Relaxed surfaces of GeN2 (Pa-3)

Miller indices refer to the conventional cell with roughly a = 4.7 Å. A slab's termination, or an adsorbate's site, needn't be the most stable one. Unless it was free, the lattice is the bulk crystal's, which may come from another functional.

A (100) slab (12 Ge and 24 N atoms), relaxed in r2SCAN+rVV10:
36
Lattice="4.6695 0 0 0 4.6695 0 0 0 26.4129" pbc="T T F"
N 1.892 0.486 6.894
N 0.442 2.821 6.894
Ge 2.239 2.297 7.423
Ge 0.096 4.632 7.423
N 4.246 1.934 7.672
N 2.759 4.269 7.672
N 1.913 1.913 9.298
N 0.422 4.248 9.298
Ge 4.654 2.321 9.688
Ge 2.35 4.656 9.688
N 4.254 0.414 10.133
N 2.751 2.749 10.133
N 1.919 0.41 11.613
N 0.416 2.745 11.613
Ge 2.331 2.326 12.044
Ge 0.004 4.66 12.044
N 4.249 1.907 12.457
N 2.756 4.242 12.457
N 1.914 1.907 13.956
N 0.421 4.242 13.956
Ge 4.666 2.326 14.369
Ge 2.338 4.66 14.369
N 4.254 0.41 14.8
N 2.751 2.745 14.8
N 1.919 0.414 16.28
N 0.416 2.749 16.28
Ge 2.319 2.321 16.725
Ge 0.016 4.656 16.725
N 4.248 1.913 17.115
N 2.757 4.248 17.115
N 1.911 1.934 18.741
N 0.424 4.269 18.741
Ge 4.574 2.297 18.99
Ge 2.43 4.632 18.99
N 4.227 0.486 19.519
N 2.777 2.821 19.519

A (100) slab (20 Ge and 40 N atoms), relaxed in r2SCAN+rVV10 with the first 24 atoms held:
60
Lattice="4.6695 0 0 0 4.6695 0 0 0 35.752" pbc="T T F"
N 1.915 1.915 13.954
N 0.42 4.25 13.954
Ge 2.335 0 14.374
Ge 0 2.335 14.374
N 4.25 0.42 14.793
N 2.754 2.754 14.793
N 1.915 0.42 16.289
N 0.42 2.754 16.289
Ge 0 0 16.709
Ge 2.335 2.335 16.709
N 4.25 1.915 17.128
N 2.754 4.25 17.128
N 1.915 1.915 18.624
N 0.42 4.25 18.624
Ge 2.335 0 19.043
Ge 0 2.335 19.043
N 4.25 0.42 19.463
N 2.754 2.754 19.463
N 1.915 0.42 20.959
N 0.42 2.754 20.959
Ge 0 0 21.378
Ge 2.335 2.335 21.378
N 4.25 1.915 21.798
N 2.754 4.25 21.798
N 1.892 0.498 6.894
N 0.442 2.833 6.894
Ge 2.239 2.309 7.423
Ge 0.095 4.643 7.423
N 4.246 1.946 7.671
N 2.759 4.281 7.671
N 1.913 1.925 9.298
N 0.422 4.26 9.298
Ge 4.654 2.333 9.688
Ge 2.35 4.668 9.688
N 4.253 0.426 10.132
N 2.751 2.761 10.132
N 1.918 0.422 11.613
N 0.416 2.756 11.613
Ge 0.003 0.002 12.042
Ge 2.332 2.337 12.042
N 4.25 1.919 12.458
N 2.754 4.253 12.458
N 1.915 1.919 23.294
N 0.419 4.253 23.294
Ge 2.337 0.002 23.71
Ge 4.667 2.337 23.71
N 4.253 0.422 24.139
N 2.751 2.756 24.139
N 1.918 0.426 25.62
N 0.416 2.761 25.62
Ge 2.319 2.333 26.064
Ge 0.015 4.668 26.064
N 4.248 1.925 26.454
N 2.756 4.26 26.454
N 1.911 1.946 28.081
N 0.424 4.281 28.081
Ge 4.574 2.309 28.329
Ge 2.43 4.643 28.329
N 4.227 0.498 28.858
N 2.777 2.833 28.858
